Relaxed crystal structures

SiAs2 (Pa-3), relaxed in r2SCAN+rVV10:
{"group": "Pa-3", "cell": {"a": 6.036}, "sites": [["Si", "4a", 0, 0, 0], ["As", "8c", 0.3851, 0.3851, 0.3851]]}

SiAs2 (P-3m1), relaxed in r2SCAN+rVV10:
{"group": "P-3m1", "cell": {"a": 3.701, "c": 4.593}, "sites": [["Si", "1a", 0, 0, 0], ["As", "2d", "1/3", "2/3", 0.3017]]}

SiAs2 (Pnnm), relaxed in r2SCAN+rVV10:
{"group": "Pnnm", "cell": {"a": 4.991, "b": 6.137, "c": 3.694}, "sites": [["Si", "2a", 0, 0, 0], ["As", "4g", 0.1929, 0.3824, 0]]}

SiAs2 (P-4), relaxed in r2SCAN+rVV10:
{"group": "P-4", "cell": {"a": 5.361, "c": 15.925}, "sites": [["Si", "1c", 0.5, 0.5, 0], ["Si", "2f", 0.5, 0.5, 0.3345], ["As", "2g", 0, 0.5, 0.167], ["Si", "2g", 0, 0.5, 0.5007], ["Si", "2g", 0, 0.5, 0.8312], ["As", "4h", 0.2373, 0.2065, 0.0702], ["As", "4h", 0.2248, 0.2257, 0.408], ["As", "4h", 0.2085, 0.2317, 0.7349]]}

SiAs2 (Fmm2), relaxed in r2SCAN+rVV10:
{"group": "Fmm2", "cell": {"a": 22.352, "b": 7.57, "c": 10.789}, "sites": [["Si", "4a", 0, 0, 0.5], ["Si", "8b", 0.25, 0.25, 0.2453], ["Si", "16e", 0.0831, 0.2403, 0.2459], ["As", "8d", 0.168, 0, -0.0122], ["As", "8d", 0.0711, 0, 0.1036], ["As", "8d", 0.2639, 0, 0.1122], ["As", "8d", 0.4087, 0, 0.1177], ["As", "8c", 0, 0.2313, 0.8834], ["As", "16e", 0.3333, 0.19, 0.8796]]}

SiAs2 (I-4), relaxed in r2SCAN+rVV10:
{"group": "I-4", "cell": {"a": 5.384, "c": 31.926}, "sites": [["Si", "2b", 0, 0, 0.5], ["Si", "4e", 0, 0, 0.1672], ["Si", "2c", 0, 0.5, 0.25], ["Si", "2d", 0, 0.5, 0.75], ["As", "4f", 0, 0.5, 0.083], ["Si", "4f", 0, 0.5, 0.5847], ["As", "8g", 0.2434, 0.2085, 0.0354], ["As", "8g", 0.2352, 0.2137, 0.3678], ["As", "8g", 0.2288, 0.2301, 0.7044]]}

SiAs2 (P-42m), relaxed in r2SCAN+rVV10:
{"group": "P-42m", "cell": {"a": 5.335, "c": 16.042}, "sites": [["Si", "1d", 0.5, 0.5, 0], ["Si", "2h", 0.5, 0.5, 0.329], ["Si", "4m", 0, 0.5, 0.1641], ["As", "2f", 0.5, 0, 0.5], ["As", "4n", 0.224, 0.224, 0.0732], ["As", "4n", 0.2163, 0.2163, 0.3951], ["As", "4n", 0.2248, 0.2248, 0.7439]]}

SiAs2 (P-3m1), relaxed in r2SCAN+rVV10:
{"group": "P-3m1", "cell": {"a": 3.677, "c": 22.762}, "sites": [["Si", "2c", 0, 0, 0.0499], ["As", "2d", "1/3", "2/3", 0.099], ["Si", "2d", "1/3", "2/3", 0.2112], ["As", "2d", "2/3", "1/3", 0.258], ["As", "2c", 0, 0, 0.3867], ["As", "2d", "1/3", "2/3", 0.4448]]}

SiAs2 (P-3), relaxed in r2SCAN+rVV10:
{"group": "P-3", "cell": {"a": 6.348, "c": 15.268}, "sites": [["Si", "2c", 0, 0, 0.0762], ["Si", "2d", "1/3", "2/3", 0.0759], ["Si", "2d", "2/3", "1/3", 0.0763], ["As", "6g", 0.6655, -0.0012, 0.1467], ["As", "2c", 0, 0, 0.3329], ["As", "2d", "2/3", "1/3", 0.3333], ["Si", "2d", "1/3", "2/3", 0.3321], ["As", "6g", 0.3325, 0.9933, 0.4152]]}

SiAs2 (P-31m), relaxed in r2SCAN+rVV10:
{"group": "P-31m", "cell": {"a": 6.349, "c": 15.297}, "sites": [["Si", "2e", 0, 0, 0.076], ["Si", "2e", 0, 0, 0.3343], ["Si", "4h", "1/3", "2/3", 0.076], ["As", "4h", "1/3", "2/3", 0.3332], ["As", "6k", 0.3293, 0, 0.4158], ["As", "6k", 0.3323, 0, 0.8537]]}

SiAs2 (P3m1), relaxed in r2SCAN+rVV10:
{"group": "P3m1", "cell": {"a": 7.383, "c": 11.323}, "sites": [["As", "1a", 0, 0, 0.139], ["Si", "3d", 0.4989, 0.5011, 0.1361], ["Si", "1a", 0, 0, 0.3508], ["Si", "3d", 0.4988, 0.5012, 0.3436], ["As", "3d", 0.1734, 0.8266, 0.0359], ["As", "1c", "2/3", "1/3", 0.0434], ["As", "3d", 0.1688, 0.8312, 0.4409], ["As", "1c", "2/3", "1/3", 0.4339], ["Si", "1b", "1/3", "2/3", 0.6542], ["As", "3d", 0.8331, 0.1669, 0.6633], ["As", "1a", 0, 0, 0.7776], ["As", "3d", 0.4943, 0.5057, 0.7713]]}

SiAs2 (Cm), relaxed in r2SCAN+rVV10:
{"group": "Cm", "cell": {"a": 12.724, "b": 7.356, "c": 11.807, "beta": 100.61}, "sites": [["As", "2a", 0.0167, 0, 0.1], ["As", "2a", 0.8269, 0, -0.0008], ["As", "4b", 0.0851, 0.2619, -0.0013], ["As", "2a", 0.3325, 0, 0.0049], ["Si", "2a", 0.5153, 0, 0.0975], ["Si", "4b", 0.2651, 0.2514, 0.0966], ["Si", "2a", 0.0484, 0, 0.3067], ["Si", "2a", 0.5498, 0, 0.2988], ["Si", "4b", 0.2989, 0.2518, 0.2972], ["As", "2a", 0.2324, 0, 0.3891], ["As", "4b", 0.9811, 0.2541, 0.3941], ["As", "2a", 0.7317, 0, 0.392], ["As", "2a", 0.1053, 0, 0.6397], ["Si", "2a", 0.6024, 0, 0.6327], ["As", "4b", 0.3543, 0.249, 0.6392], ["As", "2a", 0.461, 0, 0.7471], ["As", "4b", 0.7035, 0.2417, 0.7463], ["As", "2a", 0.9569, 0, 0.7512]]}

SiAs2 (P3), relaxed in r2SCAN+rVV10:
{"group": "P3", "cell": {"a": 6.327, "c": 15.606}, "sites": [["As", "3d", 0.3339, -0.0006, 0], ["Si", "1a", 0, 0, 0.0689], ["Si", "1b", "1/3", "2/3", 0.0691], ["Si", "1c", "2/3", "1/3", 0.0693], ["Si", "1a", 0, 0, 0.218], ["Si", "1b", "1/3", "2/3", 0.2182], ["Si", "1c", "2/3", "1/3", 0.2184], ["As", "3d", 0.6667, -0.0001, 0.287], ["As", "3d", 0.3286, 0.0015, 0.4779], ["Si", "1a", 0, 0, 0.5592], ["As", "1b", "1/3", "2/3", 0.5579], ["As", "1c", "2/3", "1/3", 0.5599], ["As", "3d", 0.6731, 0.9981, 0.7296], ["As", "1a", 0, 0, 0.8164], ["Si", "1b", "1/3", "2/3", 0.8088], ["As", "1c", "2/3", "1/3", 0.8104]]}

SiAs2 (P-42m), relaxed in r2SCAN:
{"group": "P-42m", "cell": {"a": 5.375, "c": 16.149}, "sites": [["Si", "1a", 0, 0, 0], ["Si", "2h", 0.5, 0.5, 0.3303], ["Si", "4m", 0, 0.5, 0.1645], ["As", "2f", 0.5, 0, 0.5], ["As", "4n", 0.2708, 0.2708, 0.0746], ["As", "4n", 0.2181, 0.2181, 0.396], ["As", "4n", 0.2309, 0.2309, 0.7445]]}
